Relaxed crystal structures

KSn2I4Br (I4/mcm), relaxed in r2SCAN+rVV10:
{"group": "I4/mcm", "cell": {"a": 8.565, "c": 15.623}, "sites": [["K", "4a", 0, 0, 0.25], ["Sn", "8h", 0.1703, 0.6703, 0], ["Br", "4c", 0, 0, 0], ["I", "16l", 0.1609, 0.6609, 0.361]]}

RbSn2IBr4 (I4/mcm), relaxed in r2SCAN+rVV10:
{"group": "I4/mcm", "cell": {"a": 8.668, "c": 14.71}, "sites": [["Rb", "4a", 0, 0, 0.25], ["Sn", "8h", 0.1838, 0.6838, 0], ["I", "4c", 0, 0, 0], ["Br", "16l", 0.1623, 0.6623, 0.3646]]}

CsSn2IBr4 (I4/mcm), relaxed in r2SCAN+rVV10:
{"group": "I4/mcm", "cell": {"a": 8.738, "c": 15.288}, "sites": [["Cs", "4a", 0, 0, 0.25], ["Sn", "8h", 0.1884, 0.6884, 0], ["I", "4c", 0, 0, 0], ["Br", "16l", 0.1598, 0.6598, 0.37]]}
